Relaxed structures: Fm-3m Pd(100) on I4/mmm Cs2HgO2(110)

6 cells of Pd(100) on 1 of Cs2HgO2(110), with [03-1] along [1-10]; the film is strained by +3.6% and −4.8% in the plane and +1.2% along its normal. The learned potential PET-MAD placed the film on the substrate, for up to three pairs of terminations. DFT then relaxed up to 6 Å on each side of the interface, with the rest of the substrate held and the rest of the film rigid, and the same atoms of each slab alone.

The interface (12 Cs, 6 Hg, 12 O and 36 Pd atoms), relaxed in r2SCAN+rVV10:
66
Lattice="6.1627 0 0 -3.0814 7.2896 0 0 0 43.2" pbc="T T F"
Cs -0.007 2.45 7.614
Cs 3.076 4.85 7.62
Hg 3.07 0.005 7.725
O 3.066 1.974 7.742
O -0.009 5.328 7.745
Hg 6.158 0.004 10.676
O -0.015 1.971 10.659
O 3.08 5.328 10.669
Cs 3.076 2.412 10.763
Cs -0.002 4.885 10.761
Hg 3.081 0 13.841
O 3.081 1.983 13.841
Cs 0 2.397 13.841
Cs 3.081 4.893 13.841
O 0 5.306 13.841
Hg 0 0 16.922
O 0 1.983 16.922
Cs 3.081 2.397 16.922
Cs 0 4.893 16.922
O 3.081 5.306 16.922
O 3.109 1.952 19.935
O -0.022 5.304 19.941
Hg 0.003 7.273 19.933
Cs 0.03 2.342 20.056
Cs 3.058 4.915 20.062
Cs 3.217 2.306 22.976
Cs -0.12 4.918 22.978
O 0.337 1.947 23.434
O 2.761 5.271 23.431
Hg 3.089 7.254 23.453
Pd 0.75 1.832 25.566
Pd 2.354 5.377 25.565
Pd 4.356 0.531 25.761
Pd -1.254 6.677 25.761
Pd 3.373 2.987 25.91
Pd -0.27 4.221 25.909
Pd 2.509 1.157 27.719
Pd 1.552 3.604 27.748
Pd 0.594 6.051 27.719
Pd 3.092 7.248 27.694
Pd -0.991 2.366 27.771
Pd 4.094 4.841 27.771
Pd 4.37 0.563 29.688
Pd 0.771 1.774 29.73
Pd 3.336 2.986 29.695
Pd -0.233 4.221 29.695
Pd 2.332 5.432 29.73
Pd -1.267 6.644 29.688
Pd 2.578 1.173 31.668
Pd 5.146 2.388 31.668
Pd 1.551 3.603 31.668
Pd 4.119 4.818 31.668
Pd 0.524 6.033 31.668
Pd 3.092 7.248 31.668
Pd 4.373 0.559 33.624
Pd 0.778 1.774 33.624
Pd 3.345 2.989 33.624
Pd -0.249 4.204 33.624
Pd 2.318 5.418 33.624
Pd -1.277 6.633 33.624
Pd 2.574 1.167 35.57
Pd 5.142 2.382 35.57
Pd 1.547 3.597 35.57
Pd 4.115 4.812 35.57
Pd 0.52 6.027 35.57
Pd 3.088 7.242 35.57

The slab of I4/mmm Cs2HgO2(110) alone (12 Cs, 6 Hg and 12 O atoms), relaxed in r2SCAN+rVV10:
30
Lattice="6.1627 0 0 -3.0814 7.2896 0 0 0 28.8" pbc="T T F"
Cs -0.007 2.45 6.633
Cs 3.076 4.85 6.64
Hg 3.07 0.005 6.745
O 3.066 1.974 6.762
O -0.009 5.328 6.765
Hg 6.158 0.004 9.696
O -0.015 1.971 9.679
O 3.08 5.328 9.689
Cs 3.076 2.412 9.783
Cs -0.002 4.885 9.781
Hg 3.081 0 12.861
O 3.081 1.983 12.861
Cs 0 2.397 12.861
Cs 3.081 4.893 12.861
O 0 5.306 12.861
Hg 0 0 15.942
O 0 1.983 15.942
Cs 3.081 2.397 15.942
Cs 0 4.893 15.942
O 3.081 5.306 15.942
Cs -0.002 2.405 19.027
Cs 3.086 4.889 19.026
Hg 3.085 0.003 19.107
O 3.072 1.97 19.108
O 0.006 5.327 19.114
O -0.012 1.97 22.04
O 3.087 5.321 22.04
Hg 0 -0.001 22.062
Cs 3.079 2.438 22.167
Cs 0.001 4.845 22.167

The strained slab of Fm-3m Pd(100) alone (36 Pd atoms), relaxed in r2SCAN+rVV10:
36
Lattice="6.1627 0 0 -3.0814 7.2896 0 0 0 23.04" pbc="T T F"
Pd 4.38 0.565 6.643
Pd 0.783 1.778 6.646
Pd 3.349 2.994 6.645
Pd -0.244 4.208 6.644
Pd 2.321 5.423 6.645
Pd -1.272 6.637 6.645
Pd 2.582 1.17 8.586
Pd 5.147 2.387 8.588
Pd 1.552 3.6 8.589
Pd 4.119 4.816 8.587
Pd 0.526 6.03 8.588
Pd 3.093 7.246 8.588
Pd 4.377 0.563 10.543
Pd 0.782 1.778 10.542
Pd 3.349 2.993 10.542
Pd -0.246 4.208 10.543
Pd 2.323 5.423 10.542
Pd -1.272 6.638 10.541
Pd 2.579 1.17 12.494
Pd 5.147 2.385 12.494
Pd 1.552 3.599 12.494
Pd 4.12 4.814 12.494
Pd 0.525 6.029 12.494
Pd 3.093 7.244 12.494
Pd 4.374 0.555 14.451
Pd 0.779 1.77 14.451
Pd 3.347 2.985 14.451
Pd -0.248 4.2 14.451
Pd 2.32 5.415 14.451
Pd -1.275 6.63 14.451
Pd 2.576 1.164 16.397
Pd 5.143 2.378 16.397
Pd 1.548 3.593 16.397
Pd 4.116 4.808 16.397
Pd 0.521 6.023 16.397
Pd 3.089 7.238 16.397
